Relaxed structures: P4/mmm NbRu(111) on R-3c InF3(01-12)

5 cells of NbRu(111) on 3 of InF3(01-12), with [1-21] along [20-2-1]; the film is strained by +3.5% and −2.1% in the plane and −0.7% along its normal. The learned potential PET-MAD placed the film on the substrate, for up to three pairs of terminations. DFT then relaxed up to 6 Å on each side of the interface, with the rest of the substrate held and the rest of the film rigid, and the same atoms of each slab alone.

The interface (90 F, 30 In, 35 Nb and 35 Ru atoms), relaxed in r2SCAN+rVV10:
190
Lattice="5.0827 5.7461 0 -10.1654 5.7461 0 0 0 44.8" pbc="T T F"
F -8.516 5.462 6.972
F -3.433 5.462 6.972
F 1.65 5.462 6.972
F -1.533 3.515 8.143
F -6.616 9.261 8.143
F -1.533 9.261 8.143
F -0.817 0.676 8.233
F -5.899 6.422 8.233
F -0.817 6.422 8.233
In -7.622 5.303 8.696
In -2.54 5.303 8.696
In 2.543 5.303 8.696
In -0.031 2.406 8.944
In -5.114 8.152 8.944
In -0.031 8.152 8.944
F -4.16 4.131 9.422
F 0.923 4.131 9.422
F -8.46 7.158 9.351
F -3.377 7.158 9.351
F 1.706 7.158 9.351
F -4.16 9.877 9.422
F -6.916 5.039 10.663
F -1.833 5.039 10.663
F 3.249 5.039 10.663
F -0.889 2.148 10.787
F -5.972 7.894 10.787
F -0.889 7.894 10.787
F -3.43 2.966 12.026
F 1.653 2.966 12.026
F -9.293 5.84 12.022
F -4.21 5.84 12.022
F 0.872 5.84 12.022
F -3.43 8.713 12.026
In 0 1.875 12.627
In -7.624 4.748 12.627
In -2.541 4.748 12.627
In 2.541 4.748 12.627
In -5.083 7.622 12.627
In 0 7.622 12.627
F -5.951 3.668 13.226
F -0.868 3.668 13.226
F -6.756 6.541 13.226
F -1.673 6.541 13.226
F 3.409 6.541 13.226
F -5.951 9.414 13.226
F 0.805 1.563 14.519
F -3.347 4.436 14.519
F 1.736 4.436 14.519
F -4.277 7.309 14.519
F 0.806 7.309 14.519
F -3.347 10.182 14.519
F -1.673 2.33 15.811
F -5.951 5.204 15.811
F -0.868 5.204 15.811
F 4.215 5.204 15.811
F -6.756 8.077 15.811
F -1.673 8.077 15.811
In 0 1.25 16.411
In -2.541 4.123 16.411
In 2.541 4.123 16.411
In -5.083 6.996 16.411
In 0 6.996 16.411
In -2.541 9.87 16.411
F -4.215 3.043 17.011
F 0.868 3.043 17.011
F -8.492 5.916 17.011
F -3.409 5.916 17.011
F 1.673 5.916 17.011
F -4.215 8.789 17.011
F -0.805 0.938 18.303
F -1.736 3.811 18.303
F 3.347 3.811 18.303
F -5.888 6.684 18.303
F -0.805 6.684 18.303
F -1.736 9.557 18.303
F -4.215 4.579 19.596
F 0.868 4.579 19.596
F -8.492 7.451 19.596
F -3.409 7.452 19.596
F 1.673 7.452 19.596
F -4.215 10.325 19.596
In -2.537 3.515 20.129
In 2.543 3.493 20.135
In -2.57 9.254 20.126
In 0.022 0.618 20.25
In -5.046 6.353 20.281
In 0.039 6.357 20.281
F 3.363 5.319 20.649
F -6.723 5.247 20.701
F -1.685 5.306 20.705
F -0.907 2.404 20.832
F -6.02 8.103 20.773
F -1.044 8.057 21.006
F -3.279 3.051 21.991
F 1.712 3.199 22.008
F -9.053 6.035 21.984
F -3.266 9.16 22.093
F -4.24 6.293 22.201
F 0.693 6.25 22.293
F -5.752 9.544 22.839
F -1.136 0.739 22.938
F -5.418 4.078 22.877
F -0.575 4.004 23.001
F -1.779 6.469 23.312
In -1.93 2.509 23.412
F -6.611 6.533 23.375
In -1.815 8.492 23.355
In -7.273 8.436 23.584
In -4.643 10.995 23.926
In -4.822 5.584 24.302
In -0.052 5.636 24.309
F -2.887 4.096 24.523
F -3.546 8.091 24.643
F 1.373 1.897 24.73
F 2.376 4.487 24.655
F 2.061 6.968 24.712
F -6.939 4.269 24.887
F -0.373 8.053 24.871
F -0.942 2.76 25.248
F -6.147 8.263 25.369
Nb 2.293 5.66 26.427
Nb -1.993 4.15 26.483
Nb -9.206 6.602 26.561
Nb -4.457 7.867 26.565
Nb -1.071 9.002 26.628
Ru -0.097 5.84 27.125
Ru -4.286 5.135 27.373
Ru -7.339 8.256 27.392
Ru -1.282 1.743 27.581
Ru -3.34 9.951 27.608
Nb -3.941 2.415 28.207
Nb 0.703 3.674 28.2
Nb -2.302 7.042 28.201
Nb -6.641 5.988 28.281
Nb -5.852 10.469 28.297
Ru -1.898 4.262 29.038
Ru -4.869 7.733 29.087
Ru 2.064 5.791 29.227
Ru -9.072 6.8 29.212
Ru -6.064 3.523 29.269
Nb -1.307 1.941 30.071
Nb -4.057 5.354 30.09
Nb -0.476 6.368 30.066
Nb -7.181 8.748 30.068
Nb -3.538 9.937 30.102
Ru -3.687 2.634 30.908
Ru 0.444 3.728 30.866
Ru -6.681 6.05 30.914
Ru 4.396 5.23 31.054
Ru -2.648 7.515 31.06
Nb 1.066 1.282 31.894
Nb -6.05 3.58 31.894
Nb -1.984 4.729 31.894
Nb 2.082 5.878 31.894
Nb -5.034 8.177 31.894
Ru -1.33 2.144 32.796
Ru 2.736 3.293 32.796
Ru -4.38 5.591 32.796
Ru -0.314 6.741 32.796
Ru -3.363 10.188 32.796
Nb -3.71 2.964 33.661
Nb 0.356 4.113 33.661
Nb 4.422 5.262 33.661
Nb -6.76 6.411 33.661
Nb -2.694 7.561 33.661
Ru 1.03 1.506 34.65
Ru -6.086 3.805 34.65
Ru -2.02 4.954 34.65
Ru 2.046 6.103 34.65
Ru -5.069 8.402 34.65
Nb -1.334 2.244 35.56
Nb 2.732 3.393 35.56
Nb -4.384 5.692 35.56
Nb -0.318 6.841 35.56
Nb -3.367 10.289 35.56
Ru -3.723 3.091 36.293
Ru 0.343 4.241 36.293
Ru 4.41 5.39 36.293
Ru -6.772 6.539 36.293
Ru -2.706 7.688 36.293
Nb 1.056 1.45 37.391
Nb -6.06 3.748 37.391
Nb -1.994 4.897 37.391
Nb 2.072 6.047 37.391
Nb -5.043 8.345 37.391
Ru -1.336 2.334 37.936
Ru 2.73 3.484 37.936
Ru -4.386 5.782 37.936
Ru -0.319 6.931 37.936
Ru -3.369 10.379 37.936

The strained slab of P4/mmm NbRu(111) alone (35 Nb and 35 Ru atoms), relaxed in r2SCAN+rVV10:
70
Lattice="5.0827 5.7461 0 -10.1654 5.7461 0 0 0 25.6" pbc="T T F"
Nb -1.753 4.332 7.172
Nb -9.045 6.6 7.184
Nb -1.089 8.85 7.173
Nb 2.084 5.423 7.268
Nb -4.872 7.617 7.331
Ru -4.238 4.743 7.904
Ru -7.252 8.292 7.939
Ru -1.202 1.592 8
Ru -0.28 6.294 8.036
Ru -3.29 9.688 8.075
Nb -3.59 2.378 8.691
Nb 0.611 3.539 8.652
Nb -5.81 10.395 8.684
Nb -6.41 5.789 8.822
Nb -2.815 6.8 8.836
Ru -1.874 4.167 9.622
Ru -8.983 6.485 9.615
Ru -0.919 8.767 9.638
Ru 2.062 5.714 9.778
Ru -5.014 8.049 9.83
Nb 2.569 2.994 10.543
Nb -1.051 1.801 10.624
Nb -0.461 6.378 10.616
Nb -3.157 9.926 10.65
Nb -4.305 5.126 10.687
Ru -3.632 2.473 11.403
Ru -5.695 10.612 11.432
Ru 0.368 3.995 11.596
Ru -6.72 6.309 11.571
Ru -2.713 7.377 11.608
Nb 1.054 1.257 12.435
Nb -6.062 3.555 12.435
Nb -1.996 4.704 12.435
Nb 2.07 5.854 12.435
Nb -5.046 8.152 12.435
Ru -1.343 2.119 13.337
Ru 2.724 3.268 13.337
Ru -4.392 5.566 13.337
Ru -0.326 6.716 13.337
Ru -3.376 10.164 13.337
Nb -3.722 2.939 14.203
Nb 0.344 4.088 14.203
Nb 4.41 5.237 14.203
Nb -6.772 6.386 14.203
Nb -2.706 7.536 14.203
Ru 1.018 1.482 15.192
Ru -6.098 3.78 15.192
Ru -2.032 4.929 15.192
Ru 2.034 6.079 15.192
Ru -5.082 8.377 15.192
Nb -1.346 2.219 16.102
Nb 2.72 3.368 16.102
Nb -4.396 5.667 16.102
Nb -0.33 6.816 16.102
Nb -3.379 10.264 16.102
Ru -3.735 3.066 16.835
Ru 0.331 4.216 16.835
Ru 4.397 5.365 16.835
Ru -6.784 6.514 16.835
Ru -2.718 7.663 16.835
Nb 1.044 1.425 17.932
Nb -6.072 3.723 17.932
Nb -2.006 4.873 17.932
Nb 2.06 6.022 17.932
Nb -5.056 8.32 17.932
Ru -1.348 2.309 18.477
Ru 2.718 3.459 18.477
Ru -4.398 5.757 18.477
Ru -0.332 6.906 18.477
Ru -3.381 10.354 18.477

The interface (90 F, 30 In, 35 Nb and 35 Ru atoms), relaxed in r2SCAN+rVV10:
190
Lattice="5.0827 5.7461 0 -10.1654 5.7461 0 0 0 44.8" pbc="T T F"
F -8.516 5.462 7.027
F -3.433 5.462 7.027
F 1.65 5.462 7.027
F -1.533 3.515 8.198
F -6.616 9.261 8.198
F -1.533 9.261 8.198
F -0.817 0.676 8.287
F -5.899 6.422 8.287
F -0.817 6.422 8.287
In -7.622 5.303 8.751
In -2.54 5.303 8.751
In 2.543 5.303 8.751
In -0.031 2.406 8.998
In -5.114 8.152 8.998
In -0.031 8.152 8.998
F -8.46 7.158 9.406
F -3.377 7.158 9.406
F 1.706 7.158 9.406
F -4.16 4.131 9.477
F 0.923 4.131 9.477
F -4.16 9.877 9.477
F -6.916 5.039 10.718
F -1.833 5.039 10.718
F 3.249 5.039 10.718
F -0.889 2.148 10.842
F -5.972 7.894 10.842
F -0.889 7.894 10.842
F -3.43 2.966 12.081
F 1.653 2.966 12.081
F -9.293 5.84 12.076
F -4.21 5.84 12.076
F 0.872 5.84 12.076
F -3.43 8.713 12.081
In 0 1.875 12.681
In -7.624 4.748 12.681
In -2.541 4.748 12.681
In 2.541 4.748 12.681
In -5.083 7.622 12.681
In 0 7.622 12.681
F -5.951 3.668 13.281
F -0.868 3.668 13.281
F -6.756 6.541 13.281
F -1.673 6.541 13.281
F 3.409 6.541 13.281
F -5.951 9.414 13.281
F 0.805 1.563 14.574
F -3.347 4.436 14.574
F 1.736 4.436 14.574
F -4.277 7.309 14.574
F 0.806 7.309 14.574
F -3.347 10.182 14.574
F -1.673 2.33 15.866
F -5.951 5.204 15.866
F -0.868 5.204 15.866
F 4.215 5.204 15.866
F -6.756 8.077 15.866
F -1.673 8.077 15.866
In 0 1.25 16.466
In -2.541 4.123 16.466
In 2.541 4.123 16.466
In -5.083 6.996 16.466
In 0 6.996 16.466
In -2.541 9.87 16.466
F -4.215 3.043 17.066
F 0.868 3.043 17.066
F -8.492 5.916 17.066
F -3.409 5.916 17.066
F 1.673 5.916 17.066
F -4.215 8.789 17.066
F -0.805 0.938 18.358
F -1.736 3.811 18.358
F 3.347 3.811 18.358
F -5.888 6.684 18.358
F -0.805 6.684 18.358
F -1.736 9.557 18.358
F -4.215 4.579 19.65
F 0.868 4.579 19.65
F -8.492 7.451 19.65
F -3.409 7.452 19.65
F 1.673 7.452 19.65
F -4.215 10.325 19.65
In -2.55 3.497 20.23
In 2.537 3.501 20.179
In -2.531 9.252 20.17
In 0.02 0.612 20.306
In -5.049 6.356 20.328
In 0.015 6.357 20.281
F -6.777 5.297 20.754
F -1.676 5.287 20.787
F 3.425 5.254 20.817
F -0.916 2.381 20.861
F -6.06 8.086 20.939
F -0.929 8.113 20.853
F 1.7 3.174 22.039
F -3.472 8.917 21.955
F 0.949 6.154 22.144
F -3.245 3.296 22.214
F -4.223 5.973 22.213
F -9.45 6.107 22.276
F -5.825 3.79 23.055
F -0.519 4.004 23.081
F -6.553 6.478 23.202
F -5.598 9.551 23.151
F -1.387 6.655 23.328
F -1.73 1.01 23.406
In -7.207 8.371 23.532
In -2.359 8.42 23.559
In -2.07 2.941 23.85
In 0.404 5.646 24.125
In -5.022 5.428 24.258
In -5.056 11.319 24.269
F -3.97 7.449 24.455
F 2.346 4.333 24.592
F -8.652 7.282 24.634
F -3.092 10.128 24.703
F -2.239 4.674 25.097
F -3.629 2.218 25.202
F -0.584 2.668 25.402
F -6.234 7.878 25.401
F -1.621 8.345 25.547
Ru -4.732 3.747 26.548
Ru 3.552 5.229 26.454
Ru -0.333 4.621 26.618
Ru -7.642 6.713 26.574
Ru -3.323 7.569 26.659
Nb -7.182 4.449 26.947
Nb 1.204 6.683 27.095
Nb -0.24 1.683 27.222
Nb -2.878 5.244 27.159
Nb -5.814 8.85 27.23
Ru 1.812 3.622 28.096
Ru -5.306 6.142 28.204
Ru -1.058 7.019 28.2
Ru -4.352 10.832 28.232
Ru -2.286 2.812 28.32
Nb -4.897 3.544 29.026
Nb -7.742 7.004 29.035
Nb -3.401 8.181 28.979
Nb -0.355 4.686 29.106
Nb 3.226 5.683 29.071
Ru -5.917 8.733 29.833
Ru 0.03 1.893 29.905
Ru -2.927 5.33 29.855
Ru -7.104 4.581 30.032
Ru 1.098 6.87 30.053
Nb 1.852 3.979 30.847
Nb -5.209 6.348 30.797
Nb -4.512 10.895 30.839
Nb -2.266 2.955 30.874
Nb -1.399 7.45 30.879
Ru -4.698 3.77 31.758
Ru -0.631 4.92 31.758
Ru 3.435 6.069 31.758
Ru -7.747 7.218 31.758
Ru -3.681 8.367 31.758
Nb 0.022 2.334 32.66
Nb -7.094 4.633 32.66
Nb -3.028 5.782 32.66
Nb 1.039 6.931 32.66
Nb -6.077 9.229 32.66
Ru -2.357 3.203 33.633
Ru 1.71 4.353 33.633
Ru -9.472 5.502 33.633
Ru -5.406 6.651 33.633
Ru -1.34 7.8 33.633
Nb -4.731 3.97 34.473
Nb -0.665 5.119 34.473
Nb 3.401 6.268 34.473
Nb -7.781 7.417 34.473
Nb -3.715 8.566 34.473
Ru -0.004 2.523 35.388
Ru -7.12 4.822 35.388
Ru -3.053 5.971 35.388
Ru 1.013 7.12 35.388
Ru -6.103 9.418 35.388
Nb -2.381 3.295 36.446
Nb 1.685 4.444 36.446
Nb -9.497 5.593 36.446
Nb -5.431 6.742 36.446
Nb -1.364 7.892 36.446
Ru -4.751 4.072 37.074
Ru -0.684 5.221 37.074
Ru 3.382 6.37 37.074
Ru -7.8 7.519 37.074
Ru -3.734 8.668 37.074
Nb 0 2.48 37.864
Nb -7.116 4.779 37.864
Nb -3.05 5.928 37.864
Nb 1.016 7.077 37.864
Nb -6.099 9.375 37.864

The strained slab of P4/mmm NbRu(111) alone (35 Nb and 35 Ru atoms), relaxed in r2SCAN+rVV10:
70
Lattice="5.0827 5.7461 0 -10.1654 5.7461 0 0 0 25.6" pbc="T T F"
Ru 3.257 5.188 7.236
Ru -7.691 6.637 7.18
Ru -3.364 7.897 7.238
Ru -4.774 3.285 7.264
Ru -0.153 4.39 7.269
Nb -2.829 5.182 7.742
Nb -5.891 8.59 7.742
Nb -0.113 1.675 7.792
Nb -7.076 4.267 7.802
Nb 1.167 6.6 7.8
Ru -1.184 6.923 8.636
Ru -2.251 2.691 8.74
Ru 1.843 3.327 8.691
Ru -5.214 6.022 8.672
Ru -4.399 10.626 8.7
Nb -4.77 3.419 9.608
Nb -0.318 4.559 9.629
Nb 3.259 5.505 9.61
Nb -7.7 6.769 9.583
Nb -3.485 7.999 9.589
Ru -2.881 5.176 10.343
Ru 0.046 1.665 10.369
Ru -5.936 8.589 10.366
Ru -7.073 4.349 10.565
Ru 1.082 6.747 10.578
Nb -2.18 2.802 11.42
Nb 1.801 3.791 11.439
Nb -5.198 6.187 11.426
Nb -1.388 7.319 11.409
Nb -4.472 10.742 11.411
Ru -4.694 3.645 12.313
Ru -0.627 4.794 12.313
Ru 3.439 5.944 12.313
Ru -7.743 7.093 12.313
Ru -3.677 8.242 12.313
Nb 0.026 2.209 13.215
Nb -7.09 4.508 13.215
Nb -3.023 5.657 13.215
Nb 1.043 6.806 13.215
Nb -6.073 9.104 13.215
Ru -2.353 3.078 14.188
Ru 1.714 4.227 14.188
Ru -9.468 5.377 14.188
Ru -5.402 6.526 14.188
Ru -1.336 7.675 14.188
Nb -4.727 3.845 15.029
Nb -0.661 4.994 15.029
Nb 3.405 6.143 15.029
Nb -7.777 7.292 15.029
Nb -3.711 8.441 15.029
Ru 0 2.398 15.943
Ru -7.115 4.697 15.943
Ru -3.049 5.846 15.943
Ru 1.017 6.995 15.943
Ru -6.099 9.293 15.943
Nb -2.377 3.17 17.001
Nb 1.689 4.319 17.001
Nb -9.493 5.468 17.001
Nb -5.427 6.617 17.001
Nb -1.36 7.767 17.001
Ru -4.747 3.946 17.629
Ru -0.68 5.096 17.629
Ru 3.386 6.245 17.629
Ru -7.796 7.394 17.629
Ru -3.73 8.543 17.629
Nb 0.004 2.355 18.419
Nb -7.112 4.653 18.419
Nb -3.046 5.803 18.419
Nb 1.02 6.952 18.419
Nb -6.095 9.25 18.419
